Relaxed structures from a DFT study of interstitial H in amorphous In-Ga oxide (In:Ga = 1:1)

They can include metastable forms and reference structures, such as a clean host or a free molecule. Learned potentials proposed many of the starting structures, and made any amorphous part.

A periodic cell (Ga36HIn36O108, charge +1), relaxed in HSE06:
181
Lattice="13.3057 0 0 0 13.3057 0 0 0 13.3057" pbc="T T T"
O 2.417 2.614 0.023
In 11.049 12.827 0.013
In 8.738 6.215 0.093
O 11.607 10.802 0.066
O 10.238 7.702 0.304
O 2.231 5.837 0.468
In 0.529 1.596 0.566
O 5.239 2.669 0.552
O 8.035 4.201 0.703
In 5.961 8.279 0.723
O 6.628 6.248 0.816
Ga 11.85 4.089 0.864
O 5.982 10.371 0.901
Ga 9.138 2.775 1.027
In 2.888 7.615 1.065
O 12.612 5.679 1.321
Ga 2.248 11.018 1.317
Ga 7.881 13.287 1.347
O 9.463 12.447 1.403
O 12.06 0.581 1.466
Ga 3.58 2.787 1.462
In 12.938 9.627 1.517
O 1.828 9.247 1.588
O 9.32 9.638 1.81
O 7.995 1.701 1.927
O 0.017 3.209 1.93
O 10.526 3.51 1.943
In 1.193 5.028 2.005
O 0.552 11.375 2.046
O 1.243 0.721 2.346
O 4.554 7.905 2.301
O 9.189 6.287 2.371
O 6.469 12.979 2.429
O 4.036 1.363 2.542
Ga 9.902 8.008 2.475
O 3.463 11.808 2.482
In 7.139 5.301 2.626
O 11.798 8.228 2.595
O 2.86 3.947 2.665
Ga 9.732 11.18 2.719
Ga 12.816 12.714 2.662
In 6.065 1.818 2.808
In 5.51 11.192 2.873
O 5.593 3.904 3.06
Ga 2.807 0.138 3.171
O 11.441 11.43 3.321
O 1.059 6.68 3.359
In 13.163 2.083 3.708
O 8.273 3.894 3.718
O 6.24 9.369 3.702
In 10.159 4.657 3.752
Ga 12.613 7.109 3.811
Ga 4.071 4.365 4.006
O 8.382 11.319 3.973
Ga 5.106 7.779 4.059
O 11.97 5.444 4.164
O 6.568 6.612 4.236
O 12.695 0.169 4.334
O 9.307 8.489 4.258
O 3.754 6.146 4.418
Ga 7.815 9.614 4.583
O 6.826 1.538 4.736
O 11.457 2.918 4.806
O 2.402 0.348 4.915
Ga 2.094 6.723 4.906
O 5.758 12.079 4.884
O 1.01 3.2 4.98
In 7.661 12.991 5.02
Ga 11.516 12.082 5.145
Ga 7.636 3.09 5.232
O 12.117 7.96 5.402
O 10.063 13.292 5.423
O 3.984 3.287 5.489
O 1.596 8.438 5.51
O 9.097 5.638 5.61
O 4.469 8.379 5.728
Ga 10.479 8.724 5.686
In 12.92 4.456 5.831
Ga 7.301 5.997 5.792
O 10.54 10.538 5.829
Ga 10.583 1.688 5.857
O 2.991 11.139 5.951
In 2.402 2.093 6.15
O 6.597 4.308 6.125
O 1.018 5.994 6.2
Ga 2.977 9.387 6.182
O 8.988 2.551 6.32
O 7.834 9.734 6.397
O 12.771 11.838 6.477
In 4.617 12.271 6.511
In 1.429 12.524 6.526
In 0.182 7.829 7.01
O 7.859 12.831 7.107
O 0.817 1.169 7.213
O 11.613 5.448 7.169
Ga 9.889 5.995 7.2
O 9.763 7.854 7.239
In 9.25 11.302 7.219
In 4.872 3.977 7.251
O 3.294 0.293 7.356
O 6.861 6.88 7.372
O 11.22 2.098 7.607
O 3.831 5.712 7.7
In 4.677 7.544 7.71
Ga 7.659 8.688 7.941
O 0.3 3.917 7.984
O 2.909 8.81 7.986
O 3.157 3.032 8.147
Ga 12.987 2.148 8.209
O 12.313 9.168 8.159
O 1.161 11.134 8.199
Ga 12.549 11.078 8.225
In 9.398 2.848 8.324
O 5.549 11.86 8.349
O 5.846 9.038 8.458
O 9.111 4.943 8.581
O 10.817 11.744 8.58
In 2.174 4.895 8.71
Ga 6.917 13.172 8.665
Ga 12.423 5.39 8.815
O 0.617 6.522 8.833
O 8.845 9.987 8.827
O 5.56 1.175 8.864
O 6.107 4.109 8.993
In 3.453 1.179 9.214
In 10.492 8.547 9.166
Ga 2.08 9.951 9.206
O 8.041 1.656 9.275
In 7.243 5.795 9.415
Ga 5.249 10.452 9.457
O 8.184 7.706 9.618
O 11.127 6.627 9.651
Ga 6.413 2.512 9.759
O 12.895 1.416 9.887
O 3.518 10.668 10.139
O 12.077 4.181 10.175
O 7.736 12.53 10.185
O 2.839 6.511 10.324
In 9.644 11.412 10.313
O 12.953 11.615 10.284
O 9.863 3.033 10.528
O 5.764 6.942 10.482
Ga 1.179 7.231 10.524
O 1.044 9.037 10.451
O 2.243 13.27 10.514
O 1.776 3.914 10.696
In 10.143 5.178 10.732
Ga 0.396 13.226 10.664
Ga 6.99 8.29 10.948
O 6.194 9.956 10.949
O 4.145 2.139 10.995
H 9.047 3.031 11.048
O 10.771 9.58 10.979
O 10.4 13.229 11.306
In 8.455 0.798 11.408
In 11.496 1.875 11.396
Ga 0.152 4.366 11.398
O 8.077 5.306 11.404
Ga 4.244 6.562 11.487
Ga 3.154 11.927 11.497
O 6.878 2.439 11.559
O 0.115 6.188 11.61
In 12.775 10.073 11.598
Ga 3.17 3.479 11.82
O 4.83 12.523 11.949
O 4.517 4.775 12.011
O 8.684 11.109 12.192
O 12.99 0.464 12.312
In 5.326 1.141 12.446
In 6.603 11.325 12.441
O 7.712 8.241 12.646
O 12.687 3.219 12.663
In 6.398 4.269 12.759
O 10.678 5.206 12.756
O 4.286 7.846 12.787
O 7.155 0.058 12.944
O 9.786 1.793 12.9
O 2.1 11.449 12.861
O 13.127 8.622 13.012
In 9.684 9.576 13.002
In 12.078 6.88 13.078

A periodic cell (Ga36HIn36O108, charge -1), relaxed in r2SCAN:
181
Lattice="13.3057 0 0 0 13.3057 0 0 0 13.3057" pbc="T T T"
In 10.988 12.869 0.026
O 2.365 2.685 0.077
In 8.61 6.226 0.072
O 11.663 10.858 0.12
O 2.245 5.84 0.421
In 0.479 1.707 0.564
O 5.239 2.636 0.556
O 7.945 4.185 0.774
O 6.478 6.217 0.795
In 5.938 8.282 0.782
Ga 11.73 4.221 0.88
O 6.032 10.375 0.908
Ga 9.131 2.814 1.073
In 2.836 7.634 1.071
O 12.549 5.82 1.179
Ga 7.88 0.059 1.311
Ga 2.225 10.996 1.315
O 9.431 12.463 1.421
O 12.038 0.619 1.484
Ga 3.575 2.835 1.475
In 12.879 9.62 1.594
O 1.823 9.249 1.722
O 9.341 9.576 1.745
O 13.248 3.292 1.943
In 1.105 5.099 1.934
O 8.046 1.719 2.049
O 10.478 3.578 2.033
O 0.562 11.384 2.079
O 9.027 6.466 2.18
O 1.239 0.769 2.32
O 4.515 7.853 2.341
O 6.411 13.028 2.332
O 3.466 11.836 2.419
O 4.002 1.43 2.6
In 7.083 5.321 2.621
O 11.666 8.193 2.644
Ga 12.758 12.689 2.625
O 2.783 3.995 2.653
Ga 9.766 8.053 2.667
Ga 9.694 11.139 2.656
In 6.05 1.853 2.793
In 5.519 11.211 2.84
O 5.517 3.933 3.04
Ga 2.801 0.144 3.129
O 11.428 11.338 3.265
O 0.958 6.696 3.38
In 13.249 2.017 3.657
O 6.178 9.347 3.699
O 8.193 3.961 3.797
Ga 12.493 7.05 3.847
O 8.318 11.293 3.879
Ga 3.992 4.391 3.994
In 10.164 4.388 3.997
Ga 5.055 7.751 4.109
O 11.932 5.347 4.178
O 12.672 0.102 4.318
O 6.525 6.574 4.3
O 9.133 8.482 4.359
O 3.642 6.15 4.473
O 11.493 2.756 4.733
Ga 7.686 9.686 4.655
O 6.777 1.527 4.755
O 5.802 12.05 4.847
O 2.382 0.313 4.873
O 1.048 3.119 4.995
Ga 1.958 6.684 4.965
In 7.708 12.996 4.977
Ga 11.534 11.975 5.112
Ga 7.613 3.044 5.293
O 10.026 13.173 5.323
O 11.948 7.877 5.438
O 4.011 3.297 5.473
O 1.514 8.379 5.648
O 9.189 5.7 5.683
Ga 10.629 1.523 5.811
In 12.863 4.278 5.823
Ga 7.372 6 5.838
O 4.465 8.371 5.772
Ga 10.345 8.701 5.762
O 10.5 10.514 5.82
O 3.063 11.085 5.939
In 2.482 2.041 6.155
O 9.119 2.564 6.197
O 6.675 4.298 6.232
O 0.789 5.936 6.184
Ga 2.944 9.33 6.232
O 7.751 9.886 6.449
O 12.805 11.784 6.44
In 4.725 12.193 6.542
In 1.486 12.454 6.466
In 13.298 7.749 7.115
O 7.86 12.879 7.067
O 0.939 1.061 7.229
In 4.857 4.052 7.231
O 11.232 4.449 7.229
O 3.429 0.305 7.307
Ga 10.047 5.981 7.304
O 9.521 7.924 7.282
In 9.286 11.376 7.258
O 6.835 6.886 7.392
O 11.291 1.694 7.551
O 3.767 5.762 7.66
In 4.717 7.563 7.787
O 0.354 3.779 7.967
Ga 7.744 8.733 7.964
O 2.969 8.832 8.045
Ga 13.021 1.992 8.143
In 9.657 2.924 8.23
O 3.184 3.033 8.16
O 11.568 6.745 8.171
O 12.357 9.309 8.178
O 1.23 11.199 8.214
Ga 12.595 11.174 8.268
O 5.647 11.912 8.405
O 5.903 9.086 8.483
Ga 12.468 5.151 8.611
O 10.873 11.889 8.566
O 9.107 5.01 8.722
Ga 7.01 13.304 8.663
In 2.232 4.873 8.815
O 7.993 1.834 8.909
O 0.69 6.366 8.883
O 8.935 10.032 8.861
O 5.564 1.176 9.024
O 5.947 4.232 9.055
In 3.475 1.166 9.222
In 10.633 8.526 9.155
Ga 2.107 9.972 9.22
In 7.217 5.844 9.418
Ga 5.307 10.493 9.485
Ga 6.49 2.625 9.642
O 8.116 7.765 9.681
O 13.051 1.452 9.884
O 12.003 4.357 10.198
O 3.566 10.658 10.16
O 7.905 12.733 10.18
In 9.731 11.476 10.347
O 13.023 11.665 10.293
O 9.932 2.724 10.406
O 2.832 6.525 10.382
O 1.058 9.042 10.438
O 5.689 7.001 10.491
Ga 1.152 7.225 10.529
O 2.327 13.226 10.537
O 10.423 6.942 10.723
Ga 0.491 13.254 10.692
O 1.685 3.972 10.763
In 9.968 4.813 10.842
H 9.511 7.269 10.835
O 10.947 9.702 10.903
Ga 6.927 8.326 10.99
O 6.232 10.022 11.004
O 4.02 2.139 11.059
In 8.613 1.131 11.293
O 10.472 13.264 11.333
In 11.589 1.879 11.353
O 6.855 2.481 11.468
Ga 0.072 4.527 11.452
O 7.909 5.266 11.452
Ga 3.215 11.887 11.537
O 13.299 6.336 11.649
Ga 4.215 6.587 11.555
In 12.913 10.156 11.685
Ga 3.095 3.51 11.86
O 4.453 4.79 12.041
O 4.878 12.486 12.024
O 8.798 10.978 12.216
O 13.063 0.509 12.323
In 5.372 1.15 12.353
In 6.757 11.384 12.479
O 12.624 3.317 12.671
In 6.35 4.256 12.735
O 7.737 8.165 12.674
O 4.256 7.92 12.813
O 2.071 11.344 12.827
O 7.269 0.15 12.872
O 10.486 5.161 12.885
In 9.87 9.374 12.927
O 9.844 1.807 13.011
In 11.754 7.088 12.96
O 13.191 8.649 13.087

A periodic cell (Ga36HIn36O108, charge -1), relaxed in HSE06:
181
Lattice="13.3057 0 0 0 13.3057 0 0 0 13.3057" pbc="T T T"
In 10.998 12.846 0.036
O 2.361 2.678 0.087
In 8.588 6.227 0.055
O 11.673 10.851 0.109
O 5.229 2.618 0.545
O 2.238 5.868 0.458
In 0.479 1.705 0.576
O 7.937 4.193 0.764
O 6.466 6.208 0.809
In 5.935 8.271 0.776
Ga 11.721 4.226 0.859
O 6.038 10.361 0.919
Ga 9.12 2.823 1.06
In 2.853 7.645 1.089
O 12.551 5.81 1.169
Ga 7.876 0.066 1.297
Ga 2.23 11.009 1.331
O 9.427 12.471 1.413
O 12.053 0.592 1.47
Ga 3.576 2.821 1.476
In 12.899 9.613 1.566
O 1.83 9.257 1.707
O 9.359 9.599 1.74
O 13.248 3.289 1.944
In 1.103 5.095 1.936
O 8.022 1.729 2.017
O 10.47 3.59 2.012
O 9.008 6.504 2.145
O 0.553 11.373 2.086
O 1.242 0.774 2.329
O 4.527 7.874 2.347
O 6.407 13.027 2.311
O 3.465 11.837 2.451
O 4.006 1.429 2.615
O 2.79 3.993 2.646
In 7.081 5.321 2.619
Ga 9.773 8.071 2.647
O 11.679 8.2 2.627
Ga 12.754 12.68 2.637
Ga 9.689 11.157 2.657
In 6.05 1.839 2.803
In 5.527 11.225 2.847
Ga 2.798 0.151 3.146
O 5.527 3.92 3.053
O 11.41 11.366 3.284
O 0.946 6.683 3.384
In 13.246 2.019 3.658
O 6.173 9.38 3.73
O 8.206 3.981 3.797
Ga 12.487 7.059 3.844
O 8.322 11.31 3.891
Ga 3.993 4.387 3.991
In 10.172 4.38 3.983
Ga 5.07 7.766 4.107
O 11.908 5.366 4.191
O 12.666 0.119 4.312
O 6.528 6.579 4.295
O 9.147 8.503 4.344
O 3.632 6.142 4.468
O 6.823 1.527 4.738
O 11.483 2.766 4.721
Ga 7.7 9.699 4.66
O 2.375 0.318 4.889
O 5.807 12.082 4.86
O 1.018 3.099 5.018
Ga 1.953 6.683 4.959
In 7.723 12.995 5.011
Ga 11.52 11.996 5.123
Ga 7.622 3.058 5.288
O 10.027 13.201 5.321
O 11.948 7.905 5.421
O 3.982 3.314 5.487
O 9.179 5.697 5.694
O 1.52 8.371 5.661
Ga 10.622 1.547 5.813
In 12.853 4.288 5.819
Ga 7.367 5.997 5.835
O 4.449 8.368 5.762
Ga 10.34 8.71 5.762
O 10.499 10.524 5.84
O 3.061 11.095 5.961
In 2.475 2.043 6.164
O 9.115 2.579 6.212
O 6.648 4.3 6.203
O 0.771 5.943 6.169
Ga 2.939 9.338 6.235
O 12.802 11.81 6.443
O 7.771 9.864 6.455
In 4.719 12.202 6.543
In 1.484 12.464 6.479
In 13.284 7.743 7.093
O 7.887 12.852 7.086
In 4.847 4.067 7.23
O 11.241 4.455 7.226
O 3.456 0.33 7.308
O 0.962 1.062 7.261
Ga 10.046 5.973 7.308
O 9.533 7.919 7.286
In 9.29 11.344 7.29
O 6.827 6.878 7.388
O 11.297 1.716 7.544
O 3.781 5.768 7.699
In 4.722 7.572 7.76
O 0.358 3.779 7.97
Ga 7.749 8.713 7.973
O 2.995 8.853 8.044
Ga 13.025 1.998 8.148
O 11.583 6.745 8.149
In 9.659 2.92 8.241
O 3.195 3.044 8.177
O 12.371 9.304 8.163
O 1.227 11.19 8.204
Ga 12.599 11.169 8.26
O 5.659 11.896 8.388
O 5.905 9.073 8.49
Ga 12.476 5.153 8.603
O 10.876 11.861 8.584
O 9.102 4.998 8.719
Ga 7.025 13.287 8.671
In 2.237 4.873 8.838
O 8.001 1.828 8.906
O 0.699 6.358 8.882
O 8.95 10 8.876
O 5.971 4.206 9.031
O 5.581 1.144 9.07
In 10.664 8.528 9.145
In 3.493 1.174 9.221
Ga 2.111 9.976 9.219
In 7.202 5.828 9.424
Ga 5.304 10.487 9.478
Ga 6.505 2.608 9.642
O 8.071 7.743 9.684
O 13.027 1.444 9.884
O 11.995 4.375 10.189
O 3.566 10.676 10.154
O 7.949 12.735 10.17
O 13.058 11.667 10.304
O 9.943 2.723 10.41
O 2.815 6.508 10.412
O 1.062 9.036 10.424
In 9.738 11.461 10.361
O 5.676 6.975 10.509
Ga 1.143 7.222 10.528
O 2.337 13.236 10.528
O 10.349 6.947 10.66
H 9.418 7.242 10.668
Ga 0.502 13.267 10.697
O 1.68 3.974 10.78
In 9.968 4.821 10.837
O 10.965 9.705 10.886
Ga 6.895 8.313 10.993
O 6.219 10.017 11.004
O 4.018 2.127 11.068
In 8.622 1.124 11.298
In 11.584 1.867 11.365
Ga 0.058 4.529 11.444
O 7.9 5.248 11.448
O 10.475 13.249 11.364
O 6.861 2.469 11.469
Ga 3.228 11.902 11.538
O 13.279 6.338 11.641
Ga 4.206 6.569 11.57
In 12.906 10.146 11.664
Ga 3.091 3.491 11.866
O 4.893 12.486 12.025
O 4.447 4.774 12.059
O 8.787 10.927 12.201
O 13.08 0.537 12.32
In 5.384 1.142 12.343
In 6.756 11.357 12.492
O 12.608 3.323 12.665
In 6.344 4.241 12.737
O 7.699 8.142 12.674
O 4.256 7.903 12.826
O 7.275 0.123 12.857
O 10.474 5.189 12.87
In 9.889 9.354 12.92
O 2.114 11.379 12.853
O 9.83 1.82 13.001
In 11.761 7.095 12.978
O 13.2 8.657 13.067

A periodic cell (Ga36In36O108), relaxed in r2SCAN:
180
Lattice="13.3057 0 0 0 13.3057 0 0 0 13.3057" pbc="T T T"
O 2.392 2.669 0.022
In 8.585 6.223 0.043
O 11.79 11.134 0.07
In 0.503 1.703 0.542
O 5.226 2.657 0.511
O 2.341 5.697 0.561
O 7.871 4.232 0.787
Ga 11.753 4.17 0.934
O 6.536 6.433 0.864
In 5.811 8.366 0.942
O 6.086 10.405 0.898
Ga 9.086 2.856 1.076
In 2.743 7.574 1.074
O 12.602 5.773 1.153
O 1.475 9.168 1.16
Ga 2.103 10.932 1.217
Ga 7.862 0.074 1.324
Ga 3.57 2.816 1.449
O 9.429 12.497 1.42
O 12.053 0.653 1.485
O 9.577 9.556 1.644
In 12.634 9.688 1.644
O 7.997 1.751 2.031
O 13.242 3.249 1.966
O 10.453 3.563 2.05
In 1.109 5.036 2.033
O 9.084 6.47 2.123
O 0.57 11.278 2.206
O 1.227 0.696 2.276
O 3.409 11.718 2.334
O 4.293 8.017 2.423
O 6.456 13.009 2.429
O 4.012 1.331 2.485
In 7.09 5.351 2.621
Ga 9.687 11.146 2.618
Ga 12.794 12.681 2.566
O 2.758 3.865 2.713
Ga 9.799 8.031 2.672
O 11.673 8.15 2.737
In 6.023 1.858 2.804
In 5.477 11.202 2.836
O 5.507 3.949 3.001
Ga 2.796 0.065 3.064
O 11.434 11.29 3.2
O 0.969 6.684 3.42
O 6.167 9.293 3.623
In 13.231 1.966 3.666
O 8.184 3.975 3.796
O 8.305 11.24 3.826
Ga 12.506 7.017 3.917
Ga 3.992 4.367 3.992
In 10.165 4.353 4.033
Ga 4.982 7.732 4.136
O 11.954 5.296 4.163
O 12.67 0.044 4.283
O 6.486 6.578 4.303
O 9.119 8.472 4.328
O 3.623 6.126 4.471
Ga 7.656 9.647 4.619
O 2.397 0.259 4.813
O 6.769 1.517 4.75
O 11.485 2.714 4.752
O 5.773 11.972 4.857
In 7.659 12.956 4.92
O 1.045 3.097 4.973
Ga 1.949 6.661 5.024
Ga 11.539 11.947 5.077
Ga 7.612 3.031 5.285
O 10.014 13.14 5.306
O 4.046 3.247 5.446
O 11.907 7.807 5.502
O 9.184 5.703 5.678
O 1.466 8.355 5.695
Ga 10.597 1.488 5.829
In 12.864 4.244 5.83
Ga 7.36 5.996 5.838
O 4.413 8.369 5.791
Ga 10.32 8.689 5.763
O 10.485 10.497 5.768
O 3.049 11.053 5.936
In 2.501 1.987 6.088
O 9.115 2.571 6.203
O 6.68 4.288 6.223
O 0.762 5.918 6.225
Ga 2.883 9.316 6.287
O 7.721 9.862 6.407
O 12.799 11.716 6.415
In 1.471 12.414 6.439
In 4.72 12.128 6.573
O 7.809 12.852 7.03
O 0.905 1.042 7.118
In 4.874 4.007 7.219
O 11.235 4.458 7.24
In 13.241 7.762 7.18
In 9.272 11.363 7.208
O 3.393 0.248 7.284
Ga 10.053 6.009 7.294
O 9.517 7.929 7.279
O 6.814 6.875 7.395
O 11.28 1.696 7.558
O 3.765 5.73 7.586
In 4.685 7.545 7.782
Ga 7.742 8.741 7.944
O 0.351 3.77 7.962
Ga 13.032 1.966 8.088
O 3.18 2.996 8.101
O 2.926 8.804 8.097
In 9.677 2.974 8.233
O 1.205 11.121 8.191
O 11.542 6.721 8.257
O 12.264 9.274 8.286
Ga 12.555 11.13 8.257
O 5.892 9.045 8.497
O 5.604 11.892 8.47
O 10.854 11.932 8.5
Ga 12.481 5.144 8.634
Ga 6.983 13.284 8.633
In 2.232 4.838 8.716
O 9.122 5.061 8.725
O 5.583 1.248 8.819
O 8.863 10.092 8.849
O 0.729 6.37 8.9
O 8.058 1.84 8.964
O 5.957 4.257 9.052
In 3.502 1.151 9.175
In 10.513 8.402 9.345
Ga 2.091 9.978 9.275
In 7.235 5.87 9.422
Ga 5.337 10.432 9.542
Ga 6.503 2.63 9.591
O 8.248 7.76 9.616
O 13.112 1.484 9.837
O 3.582 10.608 10.209
O 13.019 11.689 10.249
O 7.831 12.774 10.194
O 12.117 4.417 10.28
O 3.026 6.635 10.289
In 9.698 11.586 10.265
O 9.973 2.872 10.413
Ga 1.321 7.242 10.47
O 2.333 13.227 10.486
O 1.049 9.059 10.572
O 1.82 3.968 10.694
O 5.906 7.043 10.684
Ga 0.491 13.271 10.672
In 10.013 4.984 10.818
O 10.875 9.842 10.892
O 4.093 2.123 11.003
O 10.666 6.987 10.994
Ga 7.214 8.344 11.043
O 6.34 9.971 11.034
O 10.477 0.086 11.236
In 8.63 1.214 11.229
In 11.643 1.991 11.265
O 6.844 2.462 11.424
Ga 0.251 4.488 11.459
O 7.926 5.246 11.459
Ga 3.195 11.901 11.517
Ga 4.325 6.652 11.568
In 12.843 10.224 11.685
Ga 3.192 3.498 11.83
O 0.404 6.3 11.76
O 4.5 4.827 12.022
O 4.863 12.47 12.014
O 8.834 11.187 12.214
O 13.047 0.582 12.272
In 5.37 1.132 12.362
In 6.773 11.436 12.436
In 6.374 4.201 12.648
O 8.222 8.221 12.62
O 12.687 3.346 12.676
In 11.915 6.739 12.706
In 9.952 9.596 12.838
O 1.965 11.442 12.766
O 7.237 0.182 12.898
O 4.221 7.928 12.884
O 9.804 1.834 13.02
O 10.463 5.131 12.957
O 12.01 8.706 13.152
In 10.925 13.058 13.287
